Relaxed structures: F-43m ScNiSb(110) on F-43m YNiSb(110)

1 cell of ScNiSb(110) on 1 of YNiSb(110), with [1-10] along [1-10]; the film is strained by +4.1% and +4.1% in the plane and −2.4% along its normal. The learned potential PET-MAD placed the film on the substrate, for up to three pairs of terminations. DFT then relaxed up to 6 Å on each side of the interface, with the rest of the substrate held and the rest of the film rigid, and the same atoms of each slab alone.

The interface (21 Ni, 21 Sb, 11 Sc and 10 Y atoms), relaxed in r2SCAN+rVV10:
63
Lattice="4.4633 0 0 0 6.312 0 0 0 57.6" pbc="T T F"
Sb 2.232 0.065 7.18
Y 2.229 3.201 7.24
Ni 4.46 1.512 7.431
Sb 4.461 3.168 9.466
Ni 2.231 4.711 9.483
Y 0.001 6.306 9.489
Sb 2.232 0 11.716
Ni 0 1.578 11.716
Y 2.232 3.156 11.716
Y 0 0 13.947
Sb 0 3.156 13.947
Ni 2.232 4.734 13.947
Sb 2.232 0 16.179
Ni 0 1.578 16.179
Y 2.232 3.156 16.179
Y 0 0 18.41
Sb 0 3.156 18.41
Ni 2.232 4.734 18.41
Sb 2.232 0 20.642
Ni 0 1.578 20.642
Y 2.232 3.156 20.642
Y 0 0 22.861
Sb 0 3.159 22.867
Ni 2.232 4.735 22.867
Sb 2.232 0.001 25.082
Ni 0 1.586 25.085
Y 2.232 3.157 25.097
Y 0.001 0.001 27.289
Sb 0.001 3.166 27.336
Ni 2.232 4.709 27.358
Sc 2.232 3.178 29.449
Sb 2.232 0.056 29.487
Ni 0.001 1.641 29.492
Sc 0.001 0.032 31.557
Sb 0.001 3.229 31.553
Ni 2.232 4.775 31.557
Sb 2.233 0.066 33.643
Ni 0.001 1.624 33.641
Sc 2.232 3.184 33.638
Sc 0 0.04 35.73
Sb 0.001 3.224 35.73
Ni 2.234 4.772 35.731
Sb 2.232 0.068 37.824
Ni 0.002 1.617 37.825
Sc 2.232 3.196 37.825
Sc 0 0.04 39.919
Sb 0.001 3.224 39.918
Ni 2.234 4.772 39.919
Sb 2.232 0.068 42.012
Ni 0.002 1.617 42.013
Sc 2.232 3.196 42.013
Sc 0 0.04 44.107
Sb 0.001 3.224 44.106
Ni 2.234 4.772 44.107
Sb 2.232 0.063 46.183
Ni 0.003 1.616 46.176
Sc 2.234 3.186 46.181
Sc 0.005 0.022 48.292
Sb 0 3.228 48.269
Ni 2.235 4.759 48.262
Ni 0.004 1.527 50.184
Sc 2.233 3.117 50.251
Sb 2.234 0.066 50.467

The strained slab of F-43m ScNiSb(110) alone (11 Ni, 11 Sb and 11 Sc atoms), relaxed in r2SCAN+rVV10:
33
Lattice="4.4633 0 0 0 6.312 0 0 0 34.56" pbc="T T F"
Sb 2.232 0.056 6.751
Sc 2.232 3.115 6.941
Ni 0.001 1.575 7.043
Sc 0.001 0.023 8.901
Sb 0.001 3.247 8.925
Ni 2.232 4.718 8.929
Sb 2.232 0.065 11.003
Ni 0.001 1.636 11.017
Sc 2.232 3.172 11.009
Sc 0 0.045 13.094
Sb 0.001 3.229 13.094
Ni 2.234 4.777 13.095
Sb 2.232 0.073 15.188
Ni 0.002 1.621 15.189
Sc 2.232 3.201 15.189
Sc 0 0.045 17.283
Sb 0.001 3.229 17.282
Ni 2.234 4.777 17.283
Sb 2.232 0.073 19.376
Ni 0.002 1.621 19.377
Sc 2.232 3.201 19.377
Sc 0 0.045 21.471
Sb 0.001 3.229 21.47
Ni 2.234 4.777 21.471
Sb 2.232 0.068 23.547
Ni 0.003 1.621 23.54
Sc 2.234 3.191 23.545
Sb 0 3.233 25.633
Ni 2.234 4.764 25.626
Sc 0.004 0.027 25.656
Ni 0.004 1.532 27.548
Sc 2.233 3.122 27.615
Sb 2.234 0.071 27.831
